Relaxed point defects in TeCrFeO6 (P-421m)

Each is one defect in a periodic cell, named by the atoms that it adds and removes. Nearby atoms may have rearranged, and its site needn't be the most stable one. Unless it was free, the lattice is the bulk crystal's, which may come from another functional.

One Cr vacancy (Cr9Fe10O60Te10), relaxed in r2SCAN+U:
89
Lattice="4.5906 0 -9.0721 -4.5906 9.1812 0 18.3624 -13.7718 0" pbc="T T T"
O 19.777 -10.025 -8.355
O 16.863 -3.781 -8.414
O 6.076 3.795 -8.402
O 16.951 -8.295 -8.303
Cr 13.751 -6.907 -8.318
Cr 18.375 -6.892 -8.303
O 15.153 -5.51 -8.304
O 12.399 -3.677 -8.295
Cr 9.18 -2.289 -8.303
Cr 13.785 -2.282 -8.302
O 6.009 -0.91 -8.312
O 10.599 -0.89 -8.3
O 7.778 0.867 -8.312
O 3.168 5.494 -8.326
Te 16.073 -9.184 -6.827
O 14.7 -7.821 -6.834
O 12.829 -5.97 -6.833
O 17.441 -5.954 -6.831
Te 11.493 -4.572 -6.817
Te 16.05 -4.606 -6.824
O 10.099 -3.231 -6.825
O 14.72 -3.199 -6.828
O 8.255 -1.366 -6.834
O 12.859 -1.362 -6.823
Te 6.861 0.011 -6.829
O 5.557 1.321 -6.769
O 3.609 3.273 -6.784
Te 2.322 4.594 -6.81
O 0.922 5.944 -6.833
Fe 4.593 2.299 -5.482
O 16.948 -8.302 -5.358
O 10.609 -5.45 -5.366
O 15.164 -5.482 -5.368
O 12.375 -3.693 -5.355
O 10.608 -0.898 -5.359
O 3.163 0.868 -5.374
Fe 18.376 -11.453 -5.271
Fe 13.76 -6.915 -5.32
O 7.724 -3.648 -5.324
Fe 9.154 -2.282 -5.317
O 6.042 -0.94 -5.337
O 7.818 0.832 -5.344
O 1.366 3.755 -5.337
Fe 0.015 6.886 -5.313
Fe 16.085 -9.206 -3.762
Fe 11.491 -4.584 -3.754
Fe 2.279 0.017 -3.765
Fe 6.876 0.012 -3.775
Fe 2.28 4.572 -3.753
O 19.234 -12.349 -3.698
O 17.494 -10.602 -3.661
O 14.658 -7.787 -3.716
O 12.887 -6.01 -3.705
O 10.052 -3.193 -3.696
O 8.308 -1.418 -3.683
O 5.49 1.444 -3.733
O 3.716 3.205 -3.72
O 0.854 5.982 -3.684
O -0.892 7.757 -3.709
Te 13.784 -6.903 -2.255
O 15.143 -5.543 -2.258
O 5.965 -0.93 -2.252
O 3.233 0.923 -2.268
Te 4.584 2.295 -2.289
O 15.145 -10.112 -2.221
O 12.405 -8.252 -2.244
O 10.564 -5.49 -2.195
O 7.792 -3.681 -2.189
O 12.369 -3.658 -2.193
Te 4.589 -2.281 -2.242
Te 9.183 -2.306 -2.237
Te 0.019 2.273 -2.153
O 1.363 3.692 -2.185
O -1.415 5.536 -2.203
Cr 16.131 -9.245 -0.766
O 14.668 -7.79 -0.777
O 12.858 -6.005 -0.777
O 5.511 -3.183 -0.771
O 10.073 -3.217 -0.764
O 3.723 -1.406 -0.773
O 8.304 -1.415 -0.772
Cr 2.266 0.022 -0.779
Cr 6.882 0.005 -0.771
O 0.914 1.373 -0.816
O 5.461 1.419 -0.796
O 3.694 3.21 -0.788
O -0.942 3.314 -0.816
Cr 6.886 -4.601 -0.71
Cr 11.49 -4.608 -0.716
